Relaxed structures from a DFT study of a free-standing (110) film of 8 cation layers cut from polar orthorhombic (Pca21) Hf0.5Zr0.5O2; polar axis c, Hf and Zr in alternate planes, with 1 H2O taken up on each face per 37 Å² cell

They can include metastable forms, forms that only their symmetry keeps from distorting, and reference structures, such as a clean host or a free molecule. Many lattices were held, and may come from another functional. Learned potentials proposed many of the starting structures, and made any amorphous part.

A film (4 H, 8 Hf, 34 O and 8 Zr atoms), relaxed in r2SCAN+rVV10:
54
Lattice="5.0607 0 0 0 7.2744 0 0 0 31.8" pbc="T T F"
H 2.155 3.386 7.005
O 1.764 2.966 7.771
H 2.831 1.482 8.584
O 2.914 0.779 9.251
O 5.048 5.345 9.362
Zr 1.219 3.664 9.578
O 2.428 5.374 9.617
Hf 1.197 6.979 9.876
O 0.402 1.674 9.983
O 2.982 3.206 10.63
Hf 3.759 5.178 11.12
Zr 3.783 1.482 11.247
O 0.387 3.991 11.548
O 5 6.852 11.517
O 2.473 7.081 11.523
O 5.012 1.75 12.965
O 2.977 4.681 12.961
O 2.484 1.919 13.11
Zr 1.215 0.054 13.269
Hf 1.211 3.565 13.354
O 0.512 5.509 13.866
O 3.055 7.041 14.302
Hf 3.74 1.719 14.796
Zr 3.731 5.223 14.919
O 5.005 3.371 15.057
O 0.498 0.636 15.177
O 2.476 3.517 15.189
O 3.028 1.161 16.618
O 5.006 5.555 16.607
O 2.474 5.701 16.738
Zr 1.201 3.85 16.876
Hf 1.21 0.079 16.999
O 0.524 2.032 17.491
O 3.043 3.564 17.928
Hf 3.741 5.507 18.442
Zr 3.747 1.745 18.527
O 5.015 7.153 18.684
O 2.483 0.048 18.831
O 0.447 4.391 18.835
O 2.918 5.08 20.248
O 5.003 1.99 20.273
O 2.47 2.22 20.279
Zr 1.253 0.314 20.548
Hf 1.229 3.894 20.675
O 0.45 5.866 21.164
O 2.935 0.123 21.809
Hf 3.727 2.092 21.92
O 4.959 3.697 22.178
Zr 3.749 5.406 22.22
O 2.519 3.726 22.436
O 0.385 1.019 22.545
H 0.303 0.315 23.212
O 4.293 6.105 24.026
H 4.681 5.686 24.795

A film (4 H, 8 Hf, 34 O and 8 Zr atoms), relaxed in r2SCAN+rVV10:
54
Lattice="5.0607 0 0 0 7.2744 0 0 0 31.5" pbc="T T F"
H 2.169 3.395 7.019
O 1.786 2.975 7.789
H 2.863 1.482 8.603
O 2.944 0.78 9.271
O 0.019 5.347 9.386
Zr 1.248 3.666 9.6
O 2.46 5.375 9.645
Hf 1.228 6.98 9.899
O 0.431 1.674 10.004
O 3.008 3.206 10.657
Hf 3.789 5.179 11.148
Zr 3.818 1.486 11.269
O 5.032 6.851 11.539
O 2.506 7.087 11.549
O 0.414 3.988 11.571
O 5.043 1.745 12.985
O 3.004 4.687 12.987
O 2.512 1.918 13.144
Zr 1.245 0.054 13.289
Hf 1.242 3.567 13.376
O 0.532 5.51 13.886
O 3.063 7.038 14.36
Hf 3.765 1.721 14.832
Zr 3.771 5.222 14.956
O 5.041 3.359 15.078
O 0.514 0.632 15.198
O 2.506 3.532 15.216
O 5.048 5.51 16.641
O 3.07 1.217 16.66
O 2.514 5.693 16.786
Zr 1.24 3.829 16.905
Hf 1.277 0.094 16.988
O 0.56 2.024 17.538
O 3.024 3.566 17.997
Hf 3.766 5.497 18.489
Zr 3.837 1.786 18.636
O 0.046 7.104 18.646
O 2.596 0.089 18.796
O 0.336 4.254 18.912
O 2.442 2.239 20.285
O 2.727 5.251 20.262
Zr 1.386 0.178 20.45
O 4.99 1.703 20.549
Hf 1.203 3.879 20.733
O 0.317 5.941 21.205
O 2.791 0.164 21.928
Hf 3.613 2.122 22.133
O 4.867 3.706 22.144
Zr 3.683 5.446 22.321
O 2.412 3.755 22.463
O 4.314 1.477 23.881
O 4.07 6.04 24.102
H 4.159 6.98 24.353
H 4.824 2.028 24.481

A film (4 H, 8 Hf, 34 O and 8 Zr atoms), relaxed in r2SCAN+rVV10:
54
Lattice="5.0607 0 0 0 7.2744 0 0 0 32" pbc="T T F"
H 2.184 3.388 7.005
O 1.797 2.967 7.773
H 2.871 1.475 8.589
O 2.951 0.772 9.257
O 0.026 5.339 9.369
Zr 1.256 3.658 9.582
O 2.466 5.367 9.63
Hf 1.235 6.972 9.884
O 0.438 1.667 9.987
O 3.015 3.198 10.641
Hf 3.797 5.17 11.132
Zr 3.825 1.478 11.255
O 5.039 6.844 11.523
O 2.512 7.08 11.534
O 0.422 3.981 11.555
O 5.051 1.738 12.97
O 3.012 4.679 12.972
O 2.52 1.912 13.129
Zr 1.253 0.047 13.274
Hf 1.249 3.56 13.361
O 0.541 5.503 13.872
O 3.073 7.032 14.343
Hf 3.773 1.715 14.817
Zr 3.778 5.215 14.941
O 5.049 3.353 15.064
O 0.524 0.628 15.184
O 2.514 3.524 15.202
O 3.078 1.207 16.644
O 5.057 5.507 16.624
O 2.522 5.686 16.769
Zr 1.249 3.824 16.892
Hf 1.284 0.088 16.974
O 0.571 2.021 17.528
O 3.042 3.558 17.981
Hf 3.779 5.491 18.47
Zr 3.84 1.776 18.62
O 0.048 7.105 18.633
O 2.598 0.078 18.785
O 0.367 4.273 18.894
O 2.765 5.221 20.247
O 2.456 2.223 20.285
Zr 1.385 0.198 20.436
O 5.003 1.727 20.512
Hf 1.226 3.869 20.717
O 0.335 5.958 21.207
O 2.802 0.135 21.898
Hf 3.651 2.117 22.126
O 4.871 3.732 22.103
Zr 3.686 5.458 22.278
O 2.431 3.778 22.451
O 4.507 1.386 23.706
H 4.411 0.511 24.114
O 4.052 5.909 24.161
H 4.202 5.463 24.995
